Relaxed structures: Pm-3n Nb3Ge(110) on Fm-3m Na2S(110)

3 cells of Nb3Ge(110) on 4 of Na2S(110), with [1-11] along [1-10]; the film is strained by +3.0% and +3.0% in the plane and −2.2% along its normal. The learned potential PET-MAD placed the film on the substrate, for up to three pairs of terminations. DFT then relaxed up to 6 Å on each side of the interface, with the rest of the substrate held and the rest of the film rigid, and the same atoms of each slab alone.

The interface (24 Ge, 64 Na, 72 Nb and 32 S atoms), relaxed in r2SCAN+rVV10:
192
Lattice="9.1583 0 0 0 12.9517 0 0 0 44.8" pbc="T T F"
Na 0.003 1.747 6.966
Na 4.582 1.747 6.966
S 2.295 3.237 6.994
S 6.874 3.237 6.994
Na 0.004 4.723 6.972
Na 4.583 4.723 6.972
Na 0.003 8.223 6.966
Na 4.582 8.223 6.966
S 2.295 9.713 6.994
S 6.874 9.713 6.994
Na 0.004 11.199 6.972
Na 4.583 11.199 6.972
S 0 0.001 9.147
S 4.579 0.001 9.147
S 0 6.477 9.147
S 4.579 6.477 9.147
Na 2.29 1.627 9.227
Na 6.869 1.627 9.227
Na 2.289 4.849 9.224
Na 6.868 4.849 9.224
Na 2.29 8.103 9.227
Na 6.869 8.103 9.227
Na 2.289 11.325 9.224
Na 6.868 11.325 9.224
Na 0 1.619 11.495
Na 4.579 1.619 11.495
S 2.29 3.238 11.495
S 6.869 3.238 11.495
Na 0 4.857 11.495
Na 4.579 4.857 11.495
Na 0 8.095 11.495
Na 4.579 8.095 11.495
S 2.29 9.714 11.495
S 6.869 9.714 11.495
Na 0 11.333 11.495
Na 4.579 11.333 11.495
S 0 0 13.785
S 4.579 0 13.785
Na 2.29 1.619 13.785
Na 6.869 1.619 13.785
Na 2.29 4.857 13.785
Na 6.869 4.857 13.785
S 0 6.476 13.785
S 4.579 6.476 13.785
Na 2.29 8.095 13.785
Na 6.869 8.095 13.785
Na 2.29 11.333 13.785
Na 6.869 11.333 13.785
Na 0 1.619 16.074
Na 4.579 1.619 16.074
S 2.29 3.238 16.074
S 6.869 3.238 16.074
Na 0 4.857 16.074
Na 4.579 4.857 16.074
Na 0 8.095 16.074
Na 4.579 8.095 16.074
S 2.29 9.714 16.074
S 6.869 9.714 16.074
Na 0 11.333 16.074
Na 4.579 11.333 16.074
S 0 0 18.364
S 4.579 0 18.364
Na 2.29 1.619 18.364
Na 6.869 1.619 18.364
Na 2.29 4.857 18.364
Na 6.869 4.857 18.364
S 0 6.476 18.364
S 4.579 6.476 18.364
Na 2.29 8.095 18.364
Na 6.869 8.095 18.364
Na 2.29 11.333 18.364
Na 6.869 11.333 18.364
Na 4.7 4.826 20.534
Na 9.026 4.81 20.526
Na 0.033 11.136 20.5
S 2.27 3.278 20.579
S 6.888 9.737 20.6
Na 4.519 11.201 20.641
Na 4.687 1.48 20.747
Na 8.963 1.542 20.691
S 6.825 3.198 20.656
Na 4.67 8.064 20.696
S 2.299 9.624 20.683
Na 0.045 8.022 20.77
Na 2.19 1.762 22.741
Na 2.453 5.033 22.683
S 8.792 6.238 22.85
Na 6.935 11.533 22.947
S 4.329 12.649 22.902
Na 6.974 8.431 23.033
Na 1.773 11.566 23.198
Na 8.675 3.454 23.347
Na 5.373 3.627 23.307
Na 2.952 8.388 23.27
S 4.98 6.439 23.405
S 8.892 0.615 23.454
Nb 7.103 5.796 24.875
Nb 4.394 10.879 24.93
Nb 3.951 1.04 24.995
Nb 6.939 1.371 25.008
Nb 0.902 6.148 25.006
Nb 0.373 9.349 25.053
Nb 3.847 5.721 25.691
Nb 5.356 7.949 25.746
Nb 8.586 12.151 25.73
Nb 0.985 1.397 25.77
Nb 2.396 3.606 25.85
Nb 6.961 10.075 25.992
Nb 5.579 3.054 26.512
Nb 8.417 4.145 26.512
Nb 2.315 8.535 26.45
Nb 2.446 11.606 26.492
Nb 8.55 7.303 26.669
Nb 5.353 12.777 26.675
Ge 7.793 1.432 27.549
Ge 6.168 5.755 27.485
Ge 3.159 1.413 27.575
Ge 1.644 5.749 27.582
Ge 0.143 10.083 27.606
Ge 4.628 10.055 27.553
Nb 0.887 3.069 28.294
Nb 3.928 4.114 28.285
Nb 3.89 7.369 28.273
Nb 0.92 12.76 28.293
Nb 6.91 8.401 28.37
Nb 7.004 11.716 28.378
Nb 5.458 1.461 29.283
Nb 6.967 3.602 29.252
Nb 8.472 5.739 29.271
Nb 0.875 7.892 29.305
Nb 2.394 10.06 29.265
Nb 3.913 12.23 29.298
Nb 8.503 0.887 30.156
Nb 2.382 1.979 30.151
Nb 2.398 5.204 30.156
Nb 5.435 6.296 30.151
Nb 5.45 9.521 30.156
Nb 8.488 10.613 30.151
Ge 0.103 3.592 31.024
Ge 4.681 3.592 31.024
Ge 3.156 7.91 31.024
Ge 7.734 7.909 31.024
Ge 1.629 12.226 31.024
Ge 6.209 12.227 31.024
Nb 3.925 0.89 31.894
Nb 6.961 1.979 31.895
Nb 6.978 5.207 31.894
Nb 0.855 6.297 31.895
Nb 0.872 9.525 31.894
Nb 3.908 10.614 31.895
Nb 0.865 1.438 32.798
Nb 2.396 3.595 32.798
Nb 3.918 5.756 32.798
Nb 5.449 7.912 32.798
Nb 6.97 10.073 32.798
Nb 8.502 12.229 32.798
Nb 5.461 3.042 33.737
Nb 8.474 4.149 33.734
Nb 8.513 7.359 33.737
Nb 2.368 8.467 33.734
Nb 2.408 11.676 33.737
Nb 5.421 12.784 33.734
Ge 3.17 1.425 34.561
Ge 7.711 1.451 34.56
Ge 6.223 5.742 34.561
Ge 1.605 5.768 34.56
Ge 0.118 10.059 34.561
Ge 4.658 10.085 34.56
Nb 0.961 2.99 35.432
Nb 3.813 4.203 35.43
Nb 4.014 7.307 35.432
Nb 6.866 8.52 35.43
Nb 7.066 11.624 35.432
Nb 0.761 12.838 35.43
Nb 5.445 1.442 36.36
Nb 6.969 3.604 36.353
Nb 8.498 5.759 36.36
Nb 0.864 7.922 36.353
Nb 2.392 10.076 36.36
Nb 3.916 12.239 36.353
Nb 8.393 0.978 37.267
Nb 2.495 1.915 37.267
Nb 2.288 5.295 37.267
Nb 5.548 6.232 37.267
Nb 5.34 9.613 37.267
Nb 8.6 10.549 37.267
Ge 0.156 3.568 37.874
Ge 4.629 3.649 37.875
Ge 3.209 7.886 37.874
Ge 7.682 7.966 37.875
Ge 6.262 12.203 37.874
Ge 1.576 12.283 37.875

The strained slab of Pm-3n Nb3Ge(110) alone (24 Ge and 72 Nb atoms), relaxed in r2SCAN+rVV10:
96
Lattice="9.1583 0 0 0 12.9517 0 0 0 25.92" pbc="T T F"
Nb 3.703 1.046 6.529
Nb 7.204 1.803 6.529
Nb 6.755 5.363 6.529
Nb 1.098 6.12 6.529
Nb 0.65 9.68 6.529
Nb 4.151 10.437 6.529
Nb 0.878 1.431 7.469
Nb 2.404 3.589 7.471
Nb 3.931 5.748 7.469
Nb 5.457 7.906 7.471
Nb 6.984 10.065 7.469
Nb 8.51 12.223 7.471
Nb 5.545 2.984 7.994
Nb 8.421 4.19 7.993
Nb 8.598 7.301 7.994
Nb 2.315 8.508 7.993
Nb 2.493 11.618 7.994
Nb 5.368 12.825 7.993
Ge 3.207 1.399 9.114
Ge 7.707 1.46 9.115
Ge 6.26 5.716 9.114
Ge 1.601 5.777 9.115
Ge 0.154 10.033 9.114
Ge 4.654 10.094 9.115
Nb 0.86 3.063 9.845
Nb 3.947 4.114 9.845
Nb 3.913 7.38 9.845
Nb 7 8.431 9.845
Nb 6.966 11.697 9.845
Nb 0.894 12.748 9.845
Nb 5.457 1.43 10.816
Nb 6.982 3.589 10.816
Nb 8.51 5.747 10.816
Nb 0.877 7.906 10.816
Nb 2.405 10.064 10.816
Nb 3.93 12.223 10.816
Nb 8.517 0.884 11.691
Nb 2.396 1.976 11.686
Nb 2.411 5.201 11.691
Nb 5.449 6.293 11.686
Nb 5.464 9.518 11.691
Nb 8.502 10.61 11.686
Ge 0.117 3.59 12.559
Ge 4.695 3.589 12.559
Ge 3.17 7.907 12.559
Ge 7.748 7.906 12.559
Ge 1.642 12.224 12.559
Ge 6.223 12.224 12.559
Nb 3.938 0.887 13.429
Nb 6.974 1.977 13.43
Nb 6.991 5.205 13.429
Nb 0.869 6.294 13.43
Nb 0.886 9.522 13.429
Nb 3.922 10.611 13.43
Nb 0.878 1.435 14.334
Nb 2.41 3.592 14.333
Nb 3.931 5.753 14.334
Nb 5.463 7.909 14.333
Nb 6.984 10.07 14.334
Nb 8.515 12.226 14.333
Nb 5.474 3.039 15.272
Nb 8.487 4.146 15.27
Nb 8.527 7.356 15.272
Nb 2.382 8.464 15.27
Nb 2.422 11.673 15.272
Nb 5.435 12.781 15.27
Ge 3.184 1.422 16.096
Ge 7.724 1.448 16.095
Ge 6.237 5.739 16.096
Ge 1.619 5.765 16.095
Ge 0.131 10.057 16.096
Ge 4.671 10.082 16.095
Nb 0.975 2.987 16.967
Nb 3.827 4.2 16.965
Nb 4.027 7.304 16.967
Nb 6.88 8.518 16.965
Nb 7.08 11.621 16.967
Nb 0.774 12.835 16.965
Nb 5.459 1.439 17.895
Nb 6.983 3.601 17.888
Nb 8.512 5.756 17.895
Nb 0.877 7.919 17.888
Nb 2.406 10.073 17.895
Nb 3.93 12.236 17.888
Nb 8.407 0.975 18.802
Nb 2.509 1.912 18.802
Nb 2.301 5.293 18.802
Nb 5.561 6.229 18.802
Nb 5.354 9.61 18.802
Nb 8.614 10.546 18.802
Ge 0.17 3.566 19.409
Ge 4.643 3.646 19.41
Ge 3.223 7.883 19.409
Ge 7.695 7.963 19.41
Ge 6.275 12.2 19.409
Ge 1.59 12.28 19.41

The interface (24 Ge, 64 Na, 72 Nb and 32 S atoms), relaxed in r2SCAN+rVV10:
192
Lattice="9.1583 0 0 0 12.9517 0 0 0 44.8" pbc="T T F"
Na 0.003 1.747 6.658
Na 4.582 1.747 6.658
S 2.295 3.237 6.686
S 6.874 3.237 6.686
Na 0.004 4.723 6.664
Na 4.583 4.723 6.664
Na 0.003 8.223 6.658
Na 4.582 8.223 6.658
S 2.295 9.713 6.686
S 6.874 9.713 6.686
Na 0.004 11.199 6.664
Na 4.583 11.199 6.664
S 0 0.001 8.839
S 4.579 0.001 8.839
S 0 6.477 8.839
S 4.579 6.477 8.839
Na 2.29 1.627 8.918
Na 6.869 1.627 8.918
Na 2.289 4.849 8.916
Na 6.868 4.849 8.916
Na 2.29 8.103 8.918
Na 6.869 8.103 8.918
Na 2.289 11.325 8.916
Na 6.868 11.325 8.916
Na 0 1.619 11.187
Na 4.579 1.619 11.187
S 2.29 3.238 11.187
S 6.869 3.238 11.187
Na 0 4.857 11.187
Na 4.579 4.857 11.187
Na 0 8.095 11.187
Na 4.579 8.095 11.187
S 2.29 9.714 11.187
S 6.869 9.714 11.187
Na 0 11.333 11.187
Na 4.579 11.333 11.187
S 0 0 13.476
S 4.579 0 13.476
Na 2.29 1.619 13.476
Na 6.869 1.619 13.476
Na 2.29 4.857 13.476
Na 6.869 4.857 13.476
S 0 6.476 13.476
S 4.579 6.476 13.476
Na 2.29 8.095 13.476
Na 6.869 8.095 13.476
Na 2.29 11.333 13.476
Na 6.869 11.333 13.476
Na 0 1.619 15.766
Na 4.579 1.619 15.766
S 2.29 3.238 15.766
S 6.869 3.238 15.766
Na 0 4.857 15.766
Na 4.579 4.857 15.766
Na 0 8.095 15.766
Na 4.579 8.095 15.766
S 2.29 9.714 15.766
S 6.869 9.714 15.766
Na 0 11.333 15.766
Na 4.579 11.333 15.766
S 0 0 18.056
S 4.579 0 18.056
Na 2.29 1.619 18.056
Na 6.869 1.619 18.056
Na 2.29 4.857 18.056
Na 6.869 4.857 18.056
S 0 6.476 18.056
S 4.579 6.476 18.056
Na 2.29 8.095 18.056
Na 6.869 8.095 18.056
Na 2.29 11.333 18.056
Na 6.869 11.333 18.056
Na 4.5 8.25 20.215
S 6.859 9.644 20.16
Na 4.652 1.587 20.278
S 2.401 3.251 20.343
Na 0.124 8.128 20.281
Na 4.461 11.303 20.26
Na 9.055 11.307 20.273
Na 9.146 4.824 20.405
Na 4.729 4.939 20.375
S 2.216 9.812 20.36
S 6.859 3.274 20.532
Na 0.012 1.658 20.653
Na 2.448 5.228 22.224
Na 7.157 8.012 22.348
Na 6.52 11.055 22.339
S 0.293 6.616 22.644
S 4.649 7.012 22.565
S 8.502 12.748 22.563
S 4.404 12.609 22.661
Na 3.111 2.084 22.846
Na 1.845 11.65 22.826
Na 6.405 1.472 23.039
Na 6.932 5.043 23.018
Na 2.385 8.645 22.953
Ge 0.963 1.185 24.625
Ge 3.967 4.997 24.599
Ge 7.087 9.557 24.638
Nb 5.009 7.677 25.011
Nb 8.172 12.153 25.027
Nb 0.964 6.615 25.097
Nb 4.608 11.797 25.083
Nb 1.869 3.551 25.287
Nb 7.945 2.906 25.37
Nb 0.201 9.582 26.107
Nb 1.618 11.747 26.14
Nb 4.787 3.067 26.194
Nb 6.199 5.231 26.191
Nb 7.739 7.459 26.232
Nb 3.116 0.983 26.265
Nb 3.276 9.047 26.686
Nb 6.271 0.311 26.784
Nb 3.13 6.025 26.884
Nb 6.069 10.206 26.904
Nb 9.112 1.439 27.016
Nb 0.182 4.659 26.963
Ge 5.412 7.497 27.814
Ge 3.932 11.75 27.847
Ge 8.467 11.714 27.816
Ge 6.994 3.102 27.937
Ge 2.415 3.174 27.903
Ge 0.905 7.439 27.852
Nb 4.739 1.47 28.644
Nb 4.675 4.783 28.622
Nb 7.743 9.081 28.623
Nb 1.668 10.111 28.599
Nb 1.629 0.42 28.671
Nb 7.754 5.83 28.688
Nb 4.685 9.606 29.55
Nb 7.727 0.926 29.621
Nb 0.113 3.115 29.644
Nb 1.641 5.296 29.605
Nb 3.176 7.453 29.556
Nb 6.211 11.745 29.575
Nb 3.165 2.569 30.484
Nb 6.202 3.661 30.479
Nb 6.218 6.886 30.484
Nb 0.097 7.978 30.479
Nb 0.112 11.204 30.484
Nb 3.149 12.296 30.479
Ge 0.871 0.958 31.352
Ge 5.449 0.957 31.352
Ge 3.923 5.275 31.352
Ge 8.501 5.274 31.352
Ge 2.396 9.592 31.352
Ge 6.976 9.592 31.352
Nb 7.745 2.572 32.222
Nb 1.623 3.662 32.223
Nb 1.639 6.89 32.222
Nb 4.675 7.979 32.223
Nb 4.692 11.207 32.222
Nb 7.728 12.296 32.223
Nb 3.152 0.96 33.098
Nb 4.681 3.125 33.099
Nb 6.205 5.277 33.098
Nb 7.734 7.442 33.099
Nb 0.1 9.595 33.098
Nb 1.629 11.759 33.099
Nb 6.233 0.399 34.056
Nb 0.117 1.489 34.081
Nb 0.127 4.716 34.056
Nb 3.169 5.806 34.081
Nb 3.18 9.034 34.056
Nb 6.222 10.123 34.081
Ge 2.382 3.122 34.841
Ge 6.959 3.127 34.832
Ge 0.854 7.444 34.832
Ge 5.435 7.439 34.841
Ge 3.907 11.761 34.832
Ge 8.488 11.757 34.841
Nb 4.587 1.564 35.729
Nb 7.64 5.881 35.729
Nb 1.534 10.198 35.729
Nb 1.72 0.36 35.928
Nb 4.772 4.678 35.928
Nb 7.825 8.995 35.928
Nb 7.693 0.982 36.585
Nb 0.076 3.156 36.592
Nb 1.587 5.3 36.585
Nb 3.128 7.473 36.592
Nb 4.64 9.617 36.585
Nb 6.181 11.79 36.592
Nb 3.132 2.606 37.436
Nb 6.185 6.923 37.436
Nb 0.079 11.24 37.436
Nb 6.448 3.489 37.536
Nb 0.342 7.806 37.536
Nb 3.395 12.123 37.536
Ge 5.404 0.998 38.172
Ge 8.456 5.315 38.172
Ge 2.351 9.632 38.172

The strained slab of Pm-3n Nb3Ge(110) alone (24 Ge and 72 Nb atoms), relaxed in r2SCAN+rVV10:
96
Lattice="9.1583 0 0 0 12.9517 0 0 0 26.88" pbc="T T F"
Ge 0.869 0.956 6.601
Ge 3.922 5.273 6.602
Ge 6.975 9.591 6.602
Nb 1.924 3.445 7.268
Nb 4.978 7.763 7.268
Nb 8.03 12.08 7.268
Nb 7.703 2.535 7.375
Nb 1.6 6.857 7.375
Nb 4.657 11.178 7.375
Nb 3.174 0.979 8.226
Nb 4.698 3.138 8.239
Nb 6.226 5.297 8.227
Nb 7.75 7.456 8.239
Nb 0.12 9.614 8.227
Nb 1.644 11.774 8.24
Nb 6.326 0.371 8.912
Nb 0.221 4.69 8.912
Nb 3.273 9.006 8.912
Nb 0.036 1.577 9.061
Nb 3.088 5.893 9.061
Nb 6.14 10.209 9.061
Ge 2.39 3.14 9.941
Ge 5.443 7.457 9.941
Ge 8.495 11.774 9.941
Ge 6.993 3.128 9.964
Ge 0.888 7.446 9.964
Ge 3.94 11.763 9.964
Nb 1.649 0.423 10.718
Nb 4.725 1.493 10.715
Nb 4.702 4.74 10.718
Nb 7.779 5.809 10.714
Nb 7.755 9.058 10.718
Nb 1.673 10.127 10.713
Nb 7.747 0.961 11.688
Nb 0.129 3.129 11.691
Nb 1.642 5.279 11.688
Nb 3.182 7.446 11.691
Nb 4.694 9.596 11.688
Nb 6.235 11.763 11.691
Nb 3.185 2.574 12.574
Nb 6.223 3.666 12.569
Nb 6.238 6.891 12.574
Nb 0.117 7.983 12.569
Nb 0.133 11.209 12.574
Nb 3.17 12.3 12.569
Ge 0.891 0.963 13.442
Ge 5.469 0.962 13.442
Ge 3.944 5.28 13.442
Ge 8.522 5.279 13.442
Ge 2.416 9.597 13.442
Ge 6.997 9.597 13.442
Nb 7.765 2.578 14.312
Nb 1.643 3.667 14.313
Nb 1.66 6.895 14.312
Nb 4.696 7.984 14.313
Nb 4.712 11.212 14.312
Nb 7.748 12.301 14.313
Nb 3.173 0.965 15.188
Nb 4.702 3.13 15.189
Nb 6.226 5.282 15.188
Nb 7.755 7.447 15.189
Nb 0.12 9.6 15.188
Nb 1.649 11.764 15.189
Nb 6.253 0.404 16.147
Nb 0.148 4.721 16.147
Nb 3.201 9.039 16.147
Nb 0.137 1.494 16.171
Nb 3.19 5.811 16.171
Nb 6.243 10.128 16.171
Ge 2.403 3.127 16.931
Ge 6.98 3.132 16.922
Ge 0.874 7.449 16.922
Ge 5.455 7.444 16.931
Ge 3.927 11.766 16.922
Ge 8.508 11.762 16.931
Nb 4.608 1.569 17.819
Nb 7.66 5.886 17.819
Nb 1.555 10.203 17.819
Nb 1.74 0.366 18.018
Nb 4.793 4.683 18.018
Nb 7.846 9 18.018
Nb 7.713 0.987 18.675
Nb 0.096 3.161 18.683
Nb 1.608 5.305 18.675
Nb 3.149 7.478 18.683
Nb 4.661 9.622 18.675
Nb 6.202 11.795 18.683
Nb 3.152 2.611 19.527
Nb 6.205 6.928 19.527
Nb 0.1 11.245 19.527
Nb 6.468 3.494 19.626
Nb 0.363 7.811 19.626
Nb 3.416 12.129 19.626
Ge 5.424 1.002 20.262
Ge 8.477 5.32 20.262
Ge 2.371 9.637 20.262

The interface (24 Ge, 64 Na, 72 Nb and 32 S atoms), relaxed in r2SCAN+rVV10:
192
Lattice="9.1583 0 0 0 12.9517 0 0 0 44.8" pbc="T T F"
Na 0.003 1.747 6.869
Na 4.582 1.747 6.869
S 2.295 3.237 6.897
S 6.874 3.237 6.897
Na 0.004 4.723 6.875
Na 4.583 4.723 6.875
Na 0.003 8.223 6.869
Na 4.582 8.223 6.869
S 2.295 9.713 6.897
S 6.874 9.713 6.897
Na 0.004 11.199 6.875
Na 4.583 11.199 6.875
S 0 0.001 9.05
S 4.579 0.001 9.05
S 0 6.477 9.05
S 4.579 6.477 9.05
Na 2.29 1.627 9.129
Na 6.869 1.627 9.129
Na 2.289 4.849 9.127
Na 6.868 4.849 9.127
Na 2.29 8.103 9.129
Na 6.869 8.103 9.129
Na 2.289 11.325 9.127
Na 6.868 11.325 9.127
Na 0 1.619 11.398
Na 4.579 1.619 11.398
S 2.29 3.238 11.398
S 6.869 3.238 11.398
Na 0 4.857 11.398
Na 4.579 4.857 11.398
Na 0 8.095 11.398
Na 4.579 8.095 11.398
S 2.29 9.714 11.398
S 6.869 9.714 11.398
Na 0 11.333 11.398
Na 4.579 11.333 11.398
S 0 0 13.688
S 4.579 0 13.688
Na 2.29 1.619 13.688
Na 6.869 1.619 13.688
Na 2.29 4.857 13.688
Na 6.869 4.857 13.688
S 0 6.476 13.688
S 4.579 6.476 13.688
Na 2.29 8.095 13.688
Na 6.869 8.095 13.688
Na 2.29 11.333 13.688
Na 6.869 11.333 13.688
Na 0 1.619 15.977
Na 4.579 1.619 15.977
S 2.29 3.238 15.977
S 6.869 3.238 15.977
Na 0 4.857 15.977
Na 4.579 4.857 15.977
Na 0 8.095 15.977
Na 4.579 8.095 15.977
S 2.29 9.714 15.977
S 6.869 9.714 15.977
Na 0 11.333 15.977
Na 4.579 11.333 15.977
S 0 0 18.267
S 4.579 0 18.267
Na 2.29 1.619 18.267
Na 6.869 1.619 18.267
Na 2.29 4.857 18.267
Na 6.869 4.857 18.267
S 0 6.476 18.267
S 4.579 6.476 18.267
Na 2.29 8.095 18.267
Na 6.869 8.095 18.267
Na 2.29 11.333 18.267
Na 6.869 11.333 18.267
S 6.848 3.318 20.449
Na 0.053 1.702 20.453
Na 4.645 1.674 20.509
S 2.313 3.175 20.451
Na 4.517 4.811 20.519
Na 9.107 4.792 20.458
Na 9.086 8.034 20.517
Na 0.069 11.405 20.517
S 2.232 9.704 20.653
S 6.915 9.724 20.652
Na 4.665 8.071 20.763
Na 4.479 11.361 20.777
Na 7.125 1.866 22.631
Na 2.163 7.837 22.615
Na 6.997 11.613 22.595
Na 2.015 4.607 22.653
S 0.131 0.318 22.795
S 9.02 6.192 22.801
S 4.99 0.295 22.909
Na 2.58 1.433 22.939
S 4.169 6.19 22.947
Na 6.581 5.025 22.969
Na 7.515 8.414 23.247
Na 1.577 11.019 23.255
Ge 6.969 3.104 25.124
Ge 2.112 3.275 25.118
Ge 5.26 7.664 25.107
Ge 3.811 11.658 25.125
Ge 0.915 7.572 25.159
Ge 8.145 11.743 25.175
Nb 5.792 0.602 25.502
Nb 0.081 1.377 25.485
Nb 9.003 4.974 25.535
Nb 3.279 5.772 25.546
Nb 6.119 10.11 25.75
Nb 2.932 9.218 25.753
Nb 3.007 1.032 26.58
Nb 4.535 3.185 26.571
Nb 6.063 5.337 26.59
Nb 7.578 7.506 26.598
Nb 9.113 9.658 26.63
Nb 1.487 11.818 26.601
Nb 7.727 2.605 27.52
Nb 1.349 3.766 27.517
Nb 1.543 6.803 27.534
Nb 7.525 12.52 27.54
Nb 4.404 8.034 27.557
Nb 4.661 11.284 27.57
Ge 0.734 1.028 28.343
Ge 5.302 1.067 28.343
Ge 3.768 5.304 28.352
Ge 8.335 5.341 28.351
Ge 2.233 9.669 28.404
Ge 6.84 9.654 28.405
Nb 3.028 2.635 29.2
Nb 6.042 3.731 29.199
Nb 6.067 6.939 29.195
Nb 9.107 8.034 29.2
Nb 9.122 11.29 29.2
Nb 3.002 12.391 29.196
Nb 7.591 1.026 30.138
Nb 9.113 3.187 30.138
Nb 1.486 5.343 30.138
Nb 3.007 7.504 30.138
Nb 4.538 9.66 30.138
Nb 6.06 11.821 30.138
Nb 1.487 0.476 31.046
Nb 4.524 1.568 31.04
Nb 4.54 4.794 31.046
Nb 7.577 5.886 31.04
Nb 7.593 9.111 31.046
Nb 1.472 10.203 31.04
Ge 2.246 3.182 31.914
Ge 6.824 3.182 31.914
Ge 0.718 7.499 31.914
Ge 5.298 7.499 31.914
Ge 3.771 11.816 31.914
Ge 8.351 11.817 31.914
Nb 6.067 0.48 32.783
Nb 9.103 1.569 32.785
Nb 9.12 4.797 32.783
Nb 2.998 5.886 32.785
Nb 3.014 9.114 32.783
Nb 6.05 10.204 32.785
Nb 3.006 1.025 33.668
Nb 4.535 3.183 33.668
Nb 6.059 5.342 33.668
Nb 7.587 7.5 33.668
Nb 9.112 9.659 33.668
Nb 1.482 11.817 33.668
Nb 7.57 2.652 34.635
Nb 1.49 3.712 34.633
Nb 1.464 6.969 34.635
Nb 4.543 8.029 34.633
Nb 4.517 11.286 34.635
Nb 7.596 12.346 34.633
Ge 0.723 1.013 35.355
Ge 5.285 1.031 35.355
Ge 3.776 5.33 35.355
Ge 8.338 5.348 35.355
Ge 6.829 9.648 35.355
Ge 2.232 9.665 35.355
Nb 3.096 2.58 36.488
Nb 5.971 3.786 36.482
Nb 6.149 6.897 36.488
Nb 9.023 8.103 36.482
Nb 0.043 11.214 36.488
Nb 2.918 12.42 36.482
Nb 7.585 1.024 37.06
Nb 9.107 3.185 37.055
Nb 1.479 5.341 37.06
Nb 3.002 7.503 37.055
Nb 4.532 9.659 37.06
Nb 6.055 11.82 37.055
Nb 1.299 0.6 37.961
Nb 4.706 1.445 37.964
Nb 4.352 4.918 37.961
Nb 7.758 5.762 37.964
Nb 7.405 9.235 37.961
Nb 1.653 10.079 37.964

The strained slab of Pm-3n Nb3Ge(110) alone (24 Ge and 72 Nb atoms), relaxed in r2SCAN+rVV10:
96
Lattice="9.1583 0 0 0 12.9517 0 0 0 25.92" pbc="T T F"
Ge 6.963 3.101 6.521
Ge 2.128 3.302 6.52
Ge 0.858 7.419 6.521
Ge 5.181 7.62 6.52
Ge 3.91 11.736 6.521
Ge 8.234 11.937 6.52
Nb 5.954 0.576 7.121
Nb 0.083 1.508 7.122
Nb 9.007 4.893 7.121
Nb 3.135 5.825 7.122
Nb 2.902 9.21 7.121
Nb 6.188 10.143 7.122
Nb 3.01 1.036 7.976
Nb 4.542 3.192 7.981
Nb 6.063 5.353 7.976
Nb 7.595 7.509 7.981
Nb 9.116 9.671 7.976
Nb 1.489 11.826 7.981
Nb 7.691 2.574 8.984
Nb 1.376 3.795 8.984
Nb 1.586 6.89 8.984
Nb 4.429 8.112 8.984
Nb 4.638 11.208 8.984
Nb 7.481 12.429 8.984
Ge 0.746 1.008 9.821
Ge 5.279 1.056 9.82
Ge 3.799 5.325 9.821
Ge 8.331 5.373 9.82
Ge 6.852 9.642 9.821
Ge 2.226 9.69 9.82
Nb 3.02 2.64 10.641
Nb 6.058 3.745 10.641
Nb 6.072 6.957 10.641
Nb 9.111 8.062 10.641
Nb 9.125 11.274 10.641
Nb 3.006 12.379 10.641
Nb 7.594 1.031 11.586
Nb 9.115 3.192 11.586
Nb 1.488 5.348 11.586
Nb 3.01 7.509 11.586
Nb 4.541 9.665 11.586
Nb 6.062 11.826 11.586
Nb 1.49 0.481 12.494
Nb 4.527 1.573 12.488
Nb 4.542 4.799 12.494
Nb 7.58 5.891 12.488
Nb 7.595 9.116 12.494
Nb 1.474 10.208 12.488
Ge 2.248 3.187 13.362
Ge 6.826 3.187 13.362
Ge 0.721 7.504 13.362
Ge 5.301 7.504 13.362
Ge 3.773 11.821 13.362
Ge 8.354 11.822 13.362
Nb 6.069 0.485 14.231
Nb 9.105 1.574 14.233
Nb 9.122 4.802 14.231
Nb 3 5.891 14.233
Nb 3.017 9.119 14.231
Nb 6.053 10.209 14.233
Nb 3.009 1.03 15.116
Nb 4.537 3.188 15.116
Nb 6.062 5.347 15.116
Nb 7.59 7.505 15.116
Nb 9.114 9.664 15.116
Nb 1.484 11.822 15.116
Nb 7.572 2.657 16.083
Nb 1.493 3.717 16.081
Nb 1.467 6.974 16.083
Nb 4.545 8.034 16.081
Nb 4.52 11.291 16.083
Nb 7.598 12.351 16.081
Ge 0.726 1.018 16.803
Ge 5.287 1.036 16.803
Ge 3.779 5.335 16.803
Ge 8.34 5.353 16.803
Ge 2.235 9.67 16.803
Ge 6.831 9.653 16.803
Nb 3.099 2.585 17.936
Nb 5.973 3.791 17.93
Nb 6.151 6.902 17.936
Nb 9.026 8.108 17.93
Nb 0.046 11.22 17.936
Nb 2.92 12.425 17.93
Nb 7.587 1.029 18.508
Nb 9.11 3.19 18.503
Nb 1.482 5.346 18.508
Nb 3.005 7.508 18.503
Nb 4.534 9.664 18.508
Nb 6.057 11.825 18.503
Nb 1.302 0.605 19.41
Nb 4.708 1.45 19.412
Nb 4.354 4.923 19.41
Nb 7.761 5.767 19.412
Nb 7.407 9.24 19.41
Nb 1.655 10.085 19.412
